Relaxed structures: Fm-3m Pt(100) on P4/nmm CaHI(001)

2 cells of Pt(100) on 1 of CaHI(001), with [010] along [100]; the film is strained by +1.9% and +1.9% in the plane and −3.2% along its normal. The learned potential PET-MAD placed the film on the substrate, for up to three pairs of terminations. DFT then relaxed up to 6 Å on each side of the interface, with the rest of the substrate held and the rest of the film rigid, and the same atoms of each slab alone.

The interface (Ca6H6I6Pt12), relaxed in r2SCAN+rVV10:
30
Lattice="4.0116 0 0 0 4.0116 0 0 0 48" pbc="T T F"
I 2.009 4.011 6.621
Ca 0.002 2.004 8.213
H 0.002 0 9.426
H 2.004 2.005 9.426
Ca 2.006 0 10.638
I 0 2.006 12.21
I 2.006 0 15.395
Ca 0 2.006 16.966
H 0 0 18.181
H 2.006 2.006 18.181
Ca 2.006 0 19.396
I 0 2.006 20.968
I 2.006 0 24.152
Ca 0 2.003 25.708
H 2.006 2 26.93
H 0.001 4.008 26.93
Ca 2.008 4.004 28.145
I 0.003 1.996 29.616
Pt 1.061 0.932 31.983
Pt 2.992 3.012 31.975
Pt 3.025 0.959 33.876
Pt 1.033 2.979 33.876
Pt 1.024 0.968 35.743
Pt 3.035 2.969 35.746
Pt 3.033 0.965 37.62
Pt 1.027 2.971 37.62
Pt 1.029 0.965 39.518
Pt 3.034 2.971 39.518
Pt 3.035 0.966 41.368
Pt 1.029 2.972 41.368

The strained slab of Fm-3m Pt(100) alone (Pt12), relaxed in r2SCAN+rVV10:
12
Lattice="4.0116 0 0 0 4.0116 0 0 0 22.4" pbc="T T F"
Pt 1.029 0.962 6.563
Pt 3.034 2.968 6.563
Pt 3.034 0.962 8.391
Pt 1.028 2.968 8.391
Pt 1.028 0.962 10.262
Pt 3.034 2.968 10.262
Pt 3.034 0.962 12.148
Pt 1.028 2.968 12.148
Pt 1.03 0.962 14.046
Pt 3.036 2.967 14.046
Pt 3.036 0.962 15.896
Pt 1.03 2.968 15.896
